Relaxed structures: Pnma YScO3(110) on Pnma Sr2Sn(100)

1 cell of YScO3(110) on 1 of Sr2Sn(100), with [001] along [010]; the film is strained by +3.5% and −1.2% in the plane and −0.5% along its normal. The learned potential PET-MAD placed the film on the substrate, for up to three pairs of terminations. DFT then relaxed up to 6 Å on each side of the interface, with the rest of the substrate held and the rest of the film rigid, and the same atoms of each slab alone.

The interface (48 O, 16 Sc, 12 Sn, 24 Sr and 16 Y atoms), relaxed in r2SCAN+rVV10:
116
Lattice="5.3505 0 0 0 10.0776 0 0 0 56" pbc="T T F"
Sr 1.34 8.2 6.506
Sr 1.336 4.123 6.988
Sn 4.017 6.237 7.774
Sn 1.341 1.127 8.224
Sr 4.016 9.497 8.942
Sr 4.018 3.242 9.915
Sr 1.345 6.861 10.369
Sr 1.338 0.743 11.533
Sn 1.338 3.962 12.331
Sn 4.013 9 12.311
Sr 4.013 5.782 13.109
Sr 4.013 1.824 14.239
Sr 1.338 8.253 14.597
Sr 1.338 4.296 15.727
Sn 1.338 1.077 16.525
Sn 4.013 6.116 16.505
Sr 4.013 9.335 17.303
Sr 4.013 3.214 18.433
Sr 1.338 6.863 18.791
Sr 1.338 0.743 19.921
Sn 1.338 3.962 20.719
Sn 4.013 9 20.7
Sr 4.013 5.782 21.497
Sr 4.013 1.824 22.628
Sr 1.338 8.253 22.985
Sr 1.338 4.296 24.116
Sn 1.338 1.077 24.913
Sn 4.013 6.116 24.894
Sr 4.011 9.37 25.645
Sr 3.998 3.156 26.882
Sr 1.379 6.922 27.078
Sr 1.327 0.76 28.372
Sn 3.945 9.165 28.951
Sn 1.362 3.989 29.167
Sr 4.113 5.99 29.725
Sr 4.618 2.146 31.126
Y 1.611 8.061 31.115
O 2.657 6.062 31.581
O 5.033 7.434 31.649
O 0.743 0.093 31.758
Sc 1.672 4.508 32.334
Sc 4.379 9.305 32.407
O 2.628 8.386 33.034
O 3.653 1.103 33.124
O 0.686 2.83 33.281
Y 4.108 6.3 33.299
O 3.261 4.15 33.513
Y 1.579 0.716 33.729
O 0.885 5.76 33.77
O 5.255 8.734 34.135
Sc 4.344 2.627 34.494
Sc 1.577 7.676 34.71
O 3.161 6.505 35.272
Y 1.755 4.433 35.469
O 2.273 9.52 35.554
O 5.322 1.154 35.666
O 2.675 2.378 35.791
O 4.971 4.096 35.995
Y 4.392 9.185 36.124
O 0.53 7.136 36.383
Sc 1.605 0.928 36.916
Sc 4.279 5.967 36.916
O 2.626 4.825 37.484
Y 4.161 2.784 37.76
O 3.588 7.818 37.805
O 0.597 9.503 38.01
O 3.272 0.697 38.127
O 0.913 2.378 38.336
Y 1.484 7.415 38.376
O 5.302 5.374 38.652
Sc 1.604 4.232 39.219
Sc 4.28 9.272 39.219
O 3.258 3.093 39.788
Y 1.724 1.049 40.063
O 2.295 6.082 40.107
O 5.287 7.769 40.312
O 2.612 9.039 40.43
O 4.971 0.644 40.639
Y 4.399 5.679 40.678
O 0.582 3.638 40.956
Sc 4.279 2.498 41.523
Sc 1.605 7.536 41.522
O 2.626 1.356 42.091
O 3.588 4.35 42.412
Y 4.161 9.393 42.367
O 0.597 6.034 42.616
O 3.272 7.306 42.734
O 0.913 8.988 42.943
Y 1.484 3.946 42.983
O 5.302 1.906 43.259
Sc 1.604 0.763 43.825
Sc 4.28 5.803 43.826
O 3.222 9.685 44.356
Y 1.726 7.618 44.63
O 2.298 2.623 44.717
O 0.017 4.337 44.9
O 2.642 5.584 45.048
Y 4.412 2.313 45.24
O 4.956 7.297 45.2
O 0.52 0.243 45.525
Sc 4.284 9.139 45.996
Sc 1.655 4.119 46.263
O 2.62 8.056 46.627
Y 4.249 5.997 47.012
O 3.511 0.926 47.066
O 0.57 2.527 47.179
O 3.447 3.883 47.254
O 0.98 5.656 47.503
Y 1.361 0.416 47.615
O 0.009 8.582 47.713
Sc 4.321 2.331 48.281
Sc 1.757 7.378 48.279
O 3.572 6.841 48.964
O 2.149 9.185 49.285
O 5.113 0.901 49.372
Y 4.219 8.972 49.484

The strained slab of Pnma YScO3(110) alone (48 O, 16 Sc and 16 Y atoms), relaxed in r2SCAN+rVV10:
80
Lattice="5.3505 0 0 0 10.0776 0 0 0 32" pbc="T T F"
Y 1.535 7.859 6.899
O 2.429 5.858 6.992
O 4.815 7.65 7.076
O 0.89 9.993 7.413
Sc 1.653 4.429 8.097
Sc 4.429 9.456 8.095
O 2.692 8.257 8.662
Y 4.039 6.351 8.764
O 3.654 1.105 8.858
O 0.785 2.879 9.12
O 3.251 4.243 9.196
O 0.844 5.843 9.299
Y 1.574 0.761 9.366
O 5.294 8.769 9.744
Sc 4.335 2.644 10.101
Sc 1.608 7.695 10.377
O 3.198 6.516 10.846
Y 1.742 4.441 11.127
O 2.283 9.536 11.172
O 5.32 1.17 11.315
O 2.692 2.413 11.456
O 4.976 4.129 11.646
Y 4.402 9.214 11.747
O 0.547 7.146 12.014
Sc 1.607 0.95 12.543
Sc 4.282 5.99 12.543
O 2.629 4.847 13.111
Y 4.164 2.807 13.387
O 3.591 7.841 13.432
O 0.6 9.526 13.636
O 3.275 0.72 13.754
O 0.916 2.401 13.963
Y 1.486 7.438 14.003
O 5.304 5.397 14.279
Sc 1.607 4.255 14.846
Sc 4.282 9.295 14.846
O 3.261 3.116 15.415
Y 1.726 1.071 15.69
O 2.298 6.105 15.734
O 5.29 7.791 15.938
O 2.615 9.061 16.057
O 4.973 0.667 16.266
Y 4.401 5.702 16.305
O 0.584 3.661 16.582
Sc 4.282 2.521 17.15
Sc 1.607 7.559 17.149
O 2.629 1.379 17.718
O 3.591 4.372 18.039
Y 4.164 9.416 17.994
O 0.6 6.057 18.243
O 3.275 7.329 18.36
Y 1.486 3.969 18.61
O 0.916 9.01 18.57
O 5.304 1.928 18.885
Sc 1.607 0.786 19.452
Sc 4.282 5.826 19.453
O 3.224 9.708 19.983
O 2.301 2.646 20.343
Y 1.729 7.641 20.257
O 0.019 4.36 20.527
O 2.644 5.607 20.675
O 4.959 7.32 20.827
Y 4.414 2.336 20.867
O 0.523 0.266 21.152
Sc 4.286 9.162 21.623
Sc 1.658 4.141 21.89
O 2.623 8.078 22.253
Y 4.252 6.019 22.639
O 3.513 0.948 22.693
O 0.573 2.55 22.806
O 3.45 3.906 22.881
O 0.982 5.679 23.13
Y 1.364 0.439 23.241
O 0.011 8.605 23.34
Sc 4.324 2.354 23.907
Sc 1.76 7.401 23.906
O 3.575 6.864 24.59
O 2.151 9.208 24.912
O 5.116 0.923 24.999
Y 4.222 8.995 25.111

The interface (48 O, 16 Sc, 12 Sn, 24 Sr and 16 Y atoms), relaxed in r2SCAN+rVV10:
116
Lattice="5.3505 0 0 0 10.0776 0 0 0 57.6" pbc="T T F"
Sr 1.34 8.2 7.291
Sr 1.336 4.123 7.772
Sn 4.017 6.237 8.559
Sn 1.341 1.127 9.009
Sr 4.016 9.497 9.726
Sr 4.018 3.242 10.699
Sr 1.345 6.861 11.153
Sr 1.338 0.743 12.318
Sn 1.338 3.962 13.115
Sn 4.013 9 13.096
Sr 4.013 5.782 13.894
Sr 4.013 1.824 15.024
Sr 1.338 8.253 15.381
Sr 1.338 4.296 16.512
Sn 1.338 1.077 17.309
Sn 4.013 6.116 17.29
Sr 4.013 9.335 18.087
Sr 4.013 3.214 19.218
Sr 1.338 6.863 19.576
Sr 1.338 0.743 20.706
Sn 1.338 3.962 21.504
Sn 4.013 9 21.484
Sr 4.013 5.782 22.282
Sr 4.013 1.824 23.412
Sr 1.338 8.253 23.77
Sr 1.338 4.296 24.9
Sn 1.338 1.077 25.698
Sn 4.013 6.116 25.678
Sr 4.021 9.364 26.415
Sr 4.007 3.024 27.517
Sr 1.265 6.906 27.885
Sr 1.487 0.56 29.631
Sn 4.228 8.991 29.67
Sn 1.136 3.941 29.868
Sr 3.8 5.792 30.486
Sr 3.941 2.453 31.554
Y 0.966 7.803 32.147
O 1.886 9.873 32.092
O 4.252 7.242 32.301
O 3.279 4.633 32.64
Sc 3.675 9.186 32.813
Sc 1.358 4.205 33.061
O 5.331 2.655 33.405
O 0.853 6.047 33.739
Y 1.232 0.916 33.97
O 0.155 8.937 34.066
O 3.425 0.71 34.159
Y 3.942 6.014 34.183
O 2.851 8.013 34.231
O 2.169 3.241 34.681
Sc 4.026 2.524 35.138
Sc 1.268 7.5 35.29
O 0.154 1.238 35.867
O 4.664 4.371 35.938
Y 4.04 9.409 36.004
O 2.234 5.992 36.332
O 4.899 7.284 36.39
O 1.916 8.996 36.617
Y 1.407 3.878 36.659
O 2.927 1.842 36.903
Sc 1.255 0.728 37.498
Sc 3.93 5.766 37.497
O 4.952 9.663 38.066
Y 1.137 7.622 38.342
O 0.564 2.579 38.387
O 2.923 4.263 38.591
O 0.247 5.535 38.708
O 3.239 7.216 38.918
Y 3.809 2.175 38.958
O 2.277 0.135 39.233
Sc 1.255 4.032 39.8
Sc 3.93 9.07 39.8
O 0.234 7.931 40.369
Y 4.05 5.887 40.645
O 4.621 0.843 40.688
O 2.263 2.529 40.893
O 4.938 3.799 41.012
O 1.946 5.482 41.22
Y 1.374 0.44 41.26
O 2.907 8.476 41.537
Sc 3.93 2.297 42.104
Sc 1.255 7.337 42.104
O 4.952 6.194 42.672
Y 1.137 4.154 42.948
O 0.564 9.188 42.993
O 2.923 0.795 43.197
O 0.247 2.066 43.315
O 3.239 3.748 43.524
Y 3.809 8.784 43.564
O 2.277 6.744 43.84
Sc 1.255 0.564 44.407
Sc 3.93 5.601 44.407
O 0.232 4.442 45.006
Y 4.096 2.474 45.241
O 4.587 7.46 45.298
O 2.241 9.113 45.384
O 4.921 0.364 45.63
O 2.009 2.03 45.925
Y 1.351 7.022 45.852
O 2.9 5.076 46.093
Sc 3.818 8.927 46.633
Sc 1.369 3.903 46.81
O 5.047 2.683 47.324
Y 0.913 0.645 47.642
O 0.61 5.691 47.599
O 2.76 7.484 47.701
O 0.106 8.682 47.851
O 3.026 0.301 48.077
Y 3.858 5.575 48.117
O 2.623 3.725 48.547
Sc 3.779 2.087 48.726
Sc 1.073 7.334 49.06
O 5.096 0.928 49.575
O 4.609 6.879 49.773
Y 3.881 8.963 49.751
O 1.916 8.539 50.288

The strained slab of Pnma YScO3(110) alone (48 O, 16 Sc and 16 Y atoms), relaxed in r2SCAN+rVV10:
80
Lattice="5.3505 0 0 0 10.0776 0 0 0 32" pbc="T T F"
O 4.602 7.873 6.68
Y 1.221 7.456 7.195
O 1.94 9.534 7.184
O 2.434 5.42 7.386
Sc 3.756 9.083 7.898
Sc 1.115 4.263 8.23
O 5.312 2.623 8.416
Y 1.19 0.767 8.831
O 0.36 6.033 8.882
O 2.786 7.732 9.103
O 0.088 8.933 9.248
O 3.295 0.653 9.345
Y 3.599 5.698 9.322
O 2.384 3.667 9.632
Sc 4.056 2.441 10.136
Sc 1.147 7.49 10.316
O 0.233 1.266 10.856
O 4.693 4.311 11.029
Y 4.036 9.403 11.101
O 2.248 5.976 11.33
O 4.915 7.306 11.559
O 1.917 8.961 11.646
Y 1.428 3.865 11.717
O 2.92 1.891 11.94
Sc 1.265 0.737 12.544
Sc 3.941 5.775 12.544
O 4.963 9.672 13.112
O 0.574 2.588 13.433
Y 1.147 7.631 13.388
O 2.934 4.272 13.637
O 0.258 5.544 13.755
Y 3.82 2.184 14.004
O 3.25 7.226 13.964
O 2.288 0.144 14.28
Sc 1.266 4.041 14.847
Sc 3.941 9.079 14.847
O 0.244 7.94 15.416
O 4.631 0.852 15.735
Y 4.06 5.896 15.691
O 2.273 2.538 15.94
O 4.949 3.808 16.058
Y 1.385 0.449 16.306
O 1.957 5.492 16.267
O 2.918 8.485 16.583
Sc 3.941 2.306 17.15
Sc 1.265 7.346 17.151
O 4.963 6.203 17.719
Y 1.147 4.163 17.995
O 0.574 9.197 18.04
O 2.934 0.804 18.244
O 0.258 2.075 18.362
O 3.25 3.757 18.571
Y 3.82 8.793 18.611
O 2.288 6.753 18.887
Sc 1.266 0.573 19.454
Sc 3.941 5.611 19.453
O 0.242 4.451 20.053
Y 4.107 2.483 20.288
O 4.598 7.469 20.344
O 2.252 9.122 20.43
O 4.932 0.373 20.677
Y 1.362 7.031 20.899
O 2.02 2.039 20.972
O 2.91 5.085 21.14
Sc 3.828 8.936 21.68
Sc 1.38 3.912 21.857
O 5.058 2.692 22.37
O 0.621 5.701 22.646
Y 0.924 0.655 22.688
O 2.771 7.493 22.748
O 0.117 8.691 22.898
O 3.036 0.311 23.123
Y 3.869 5.584 23.164
O 2.634 3.734 23.593
Sc 3.789 2.097 23.773
Sc 1.084 7.343 24.107
O 5.106 0.938 24.622
O 4.62 6.888 24.82
Y 3.892 8.972 24.797
O 1.927 8.548 25.335
